Relaxed crystal structures

KVO2 (R-3m), relaxed in r2SCAN:
{"group": "R-3m", "cell": {"a": 3.06, "c": 18.032}, "sites": [["K", "3a", 0, 0, 0], ["V", "3b", 0, 0, 0.5], ["O", "6c", 0, 0, 0.225]]}

K3Cr2VO6 (C2/m), relaxed in r2SCAN:
{"group": "C2/m", "cell": {"a": 5.276, "b": 9.196, "c": 6.219, "beta": 106.43}, "sites": [["V", "2a", 0, 0, 0], ["Cr", "4g", 0, 0.333, 0], ["K", "2d", 0, 0.5, 0.5], ["K", "4h", 0, 0.1661, 0.5], ["O", "4i", 0.7238, 0, 0.1714], ["O", "8j", 0.2257, 0.1693, 0.1721]]}

RbKVO3 (Cmcm), relaxed in r2SCAN:
{"group": "Cmcm", "cell": {"a": 6.292, "b": 11.823, "c": 5.529}, "sites": [["V", "4c", 0, 0.0522, 0.25], ["O", "4c", 0, 0.1974, 0.25], ["O", "8e", 0.1911, 0, 0], ["K", "4c", 0, 0.4188, 0.25], ["Rb", "4c", 0, 0.7564, 0.25]]}

Rb2KVO4 (P21/m), relaxed in r2SCAN:
{"group": "P2_1/m", "cell": {"a": 6.158, "b": 6.046, "c": 8.299, "beta": 95.52}, "sites": [["V", "2e", 0.2341, 0.25, 0.268], ["O", "2e", 0.313, 0.25, 0.471], ["O", "2e", 0.4574, 0.25, 0.1572], ["O", "4f", 0.073, 0.0226, 0.2215], ["K", "2e", 0.8039, 0.25, -0.0018], ["Rb", "2e", 0.3025, 0.25, 0.7975], ["Rb", "2e", 0.7808, 0.25, 0.4896]]}
